Relaxed structures: Fm-3m KCl(100) on Cmce P(010)

3 cells of KCl(100) on 4 of P(010), with [011] along [001]; the film is strained by +1.6% and −0.7% in the plane and +0.1% along its normal. The learned potential PET-MAD placed the film on the substrate, for up to three pairs of terminations. DFT then relaxed up to 6 Å on each side of the interface, with the rest of the substrate held and the rest of the film rigid, and the same atoms of each slab alone.

The interface (18 Cl, 18 K and 80 P atoms), relaxed in r2SCAN+rVV10:
116
Lattice="0 4.4837 0 -13.1486 0 0 0 0 56" pbc="T T F"
P -9.87 0.436 6.888
P -6.582 0.436 6.888
P -3.295 0.436 6.888
P -0.008 0.436 6.888
P -11.513 1.893 6.895
P -8.226 1.893 6.895
P -4.939 1.893 6.895
P -1.651 1.893 6.895
P -11.512 2.674 8.985
P -8.225 2.674 8.985
P -4.938 2.674 8.985
P -1.651 2.674 8.985
P -9.87 4.137 8.98
P -6.583 4.137 8.98
P -3.296 4.137 8.98
P -0.009 4.137 8.98
P -11.505 0.387 12.2
P -8.218 0.387 12.2
P -4.931 0.387 12.2
P -1.644 0.387 12.2
P -9.861 1.855 12.2
P -6.574 1.855 12.2
P -3.287 1.855 12.2
P 0 1.855 12.2
P -9.861 2.629 14.311
P -6.574 2.629 14.311
P -3.287 2.629 14.311
P 0 2.629 14.311
P -11.505 4.097 14.311
P -8.218 4.097 14.311
P -4.931 4.097 14.311
P -1.644 4.097 14.311
P -9.861 0.387 17.53
P -6.574 0.387 17.53
P -3.287 0.387 17.53
P 0 0.387 17.53
P -11.505 1.855 17.53
P -8.218 1.855 17.53
P -4.931 1.855 17.53
P -1.644 1.855 17.53
P -11.505 2.629 19.641
P -8.218 2.629 19.641
P -4.931 2.629 19.641
P -1.644 2.629 19.641
P -9.861 4.097 19.641
P -6.574 4.097 19.641
P -3.287 4.097 19.641
P 0 4.097 19.641
P -11.505 0.387 22.86
P -8.218 0.387 22.86
P -4.931 0.387 22.86
P -1.644 0.387 22.86
P -9.861 1.855 22.86
P -6.574 1.855 22.86
P -3.287 1.855 22.86
P 0 1.855 22.86
P -9.861 2.629 24.971
P -6.574 2.629 24.971
P -3.287 2.629 24.971
P 0 2.629 24.971
P -11.505 4.097 24.971
P -8.218 4.097 24.971
P -4.931 4.097 24.971
P -1.644 4.097 24.971
P -13.142 0.269 28.188
P -9.856 0.259 28.178
P -6.567 0.255 28.174
P -3.277 0.264 28.183
P -11.496 1.742 28.172
P -8.21 1.732 28.183
P -4.925 1.735 28.179
P -1.636 1.746 28.169
P -11.497 2.498 30.296
P -8.211 2.516 30.301
P -4.925 2.51 30.299
P -1.636 2.492 30.296
P -13.142 3.964 30.304
P -9.857 3.981 30.3
P -6.567 3.989 30.3
P -3.277 3.972 30.301
K -12.924 1.01 33.503
K -8.542 0.963 33.501
K -4.159 0.982 33.502
Cl -10.733 3.23 33.562
Cl -6.351 3.196 33.56
Cl -1.967 3.253 33.561
Cl -12.927 0.981 36.614
Cl -8.544 0.977 36.613
Cl -4.161 0.978 36.613
K -10.735 3.221 36.645
K -6.353 3.218 36.644
K -1.969 3.222 36.645
K -12.926 0.977 39.743
K -8.543 0.977 39.743
K -4.16 0.977 39.743
Cl -10.734 3.219 39.743
Cl -6.351 3.219 39.743
Cl -1.968 3.219 39.743
Cl -12.926 0.977 42.868
Cl -8.543 0.977 42.868
Cl -4.16 0.977 42.868
K -10.734 3.219 42.868
K -6.351 3.219 42.868
K -1.968 3.219 42.868
K -12.915 0.985 45.995
K -8.532 0.985 45.995
K -4.149 0.985 45.995
Cl -10.739 3.218 45.993
Cl -6.356 3.218 45.993
Cl -1.973 3.218 45.993
Cl -12.927 0.975 49.113
Cl -8.544 0.975 49.113
Cl -4.161 0.975 49.113
K -10.734 3.219 49.096
K -6.351 3.219 49.096
K -1.968 3.219 49.096

The strained slab of Fm-3m KCl(100) alone (18 Cl and 18 K atoms), relaxed in r2SCAN+rVV10:
36
Lattice="0 4.4837 0 -13.1486 0 0 0 0 28.8" pbc="T T F"
K -12.928 0.974 6.62
K -8.546 0.966 6.63
K -4.164 0.967 6.622
Cl -10.729 3.215 6.597
Cl -6.355 3.208 6.606
Cl -1.972 3.212 6.594
Cl -12.929 0.971 9.712
Cl -8.546 0.968 9.72
Cl -4.161 0.971 9.714
K -10.735 3.209 9.708
K -6.352 3.211 9.714
K -1.971 3.21 9.712
K -12.925 0.975 12.836
K -8.542 0.975 12.836
K -4.16 0.975 12.836
Cl -10.734 3.217 12.836
Cl -6.351 3.217 12.836
Cl -1.968 3.217 12.836
Cl -12.925 0.975 15.96
Cl -8.542 0.975 15.96
Cl -4.16 0.975 15.96
K -10.734 3.217 15.96
K -6.351 3.217 15.96
K -1.968 3.217 15.96
K -12.914 0.983 19.087
K -8.531 0.983 19.087
K -4.149 0.983 19.087
Cl -10.739 3.216 19.085
Cl -6.356 3.216 19.085
Cl -1.973 3.216 19.085
Cl -12.926 0.972 22.206
Cl -8.543 0.972 22.206
Cl -4.16 0.972 22.206
K -10.734 3.216 22.189
K -6.351 3.216 22.189
K -1.968 3.216 22.189
